Crystal record: Na2ScH5 (P4/mmm)

Na2ScH5 was derived from Na2AlH5 (P4/mmm; itself a constructed crystal) by replacing Al by Sc.

How was it computed?
Structure relaxed by HSE06 in our DFT code. Also run on that structure: RPA@r2SCAN (VASP). Relaxed separately: r2SCAN (our DFT code).

Computing times, on virtual CPUs of a shared AMD EPYC server
Method | k-points | One run
HSE06 (our DFT code) | 5×5×8 | 31 s on 2 CPUs
HSE06 (VASP) | 3×3×5 | not given
r2SCAN (our DFT code) | 5×5×8 | 17 s on 1 CPU
SCAN (GPAW) | 5×5×8 | not given
r2SCAN0 (our DFT code) | 3×3×5 | 32 s on 1 CPU
RPA@r2SCAN (VASP) | n/a | not given
One run is the wall time to compute the 8-atom cell from scratch, at fixed geometry with those k-points, plus any analysis of its bands, orbitals and charges, which differs between methods. Semilocal runs correct the energies, forces and stresses of HSE06 (VASP) and r2SCAN0 (our DFT code) for a coarse k-mesh, and a single run's time leaves them out. The RPA's time for a cell covers about twenty starts of its program, on the primitive cell and several k-meshes, which count as one run.

A machine-learned potential finds that this structure, once disturbed, distorts and gains at least 176 meV per atom. The RPA's numerical error is about 5 meV per atom in a crystal with a clear gap and 15 in one without, or at times three times that, so it doesn't resolve smaller differences.

Where are the atoms?
data_Na2ScH5
_symmetry_space_group_name_H-M 'P4/mmm'
_symmetry_Int_Tables_number 123
_cell_length_a 5.876
_cell_length_b 5.876
_cell_length_c 3.725
_cell_angle_alpha 90
_cell_angle_beta 90
_cell_angle_gamma 90
loop_
_atom_site_label
_atom_site_fract_x
_atom_site_fract_y
_atom_site_fract_z
H1 0 0 0.5
H2 0.2353 0.2353 0
Na1 0 0.5 0.5
Sc1 0 0 0

Sc has 6 H at 1.86 to 1.96 Å.

What does the calculation predict?
Property | HSE06 | r2SCAN | RPA@r2SCAN
Band gap (eV) | 2.70 | 1.90 | n/a
Formation energy (eV/atom) | −0.192 | −0.203 | −0.189
Volume per atom (Å³) | 16.08 | 15.98 | n/a
Harmonic-mean electron mass (m_e) | 0.799 | 0.924 | n/a
Harmonic-mean hole mass (m_e) | 0.88 | 0.91 | n/a

In HSE06 the gap is direct. N12 in the program VASP disagrees on the formation energy, giving 0.044 eV/atom. r2SCAN0 typically makes a semiconductor's gap 0.7 eV too wide. The hybrid r2SCAN0 in our DFT code disagrees on the band gap, giving 3.77 eV.

What is known of its stability?
At 0 K, PBEsol in our DFT code finds it unstable against strain.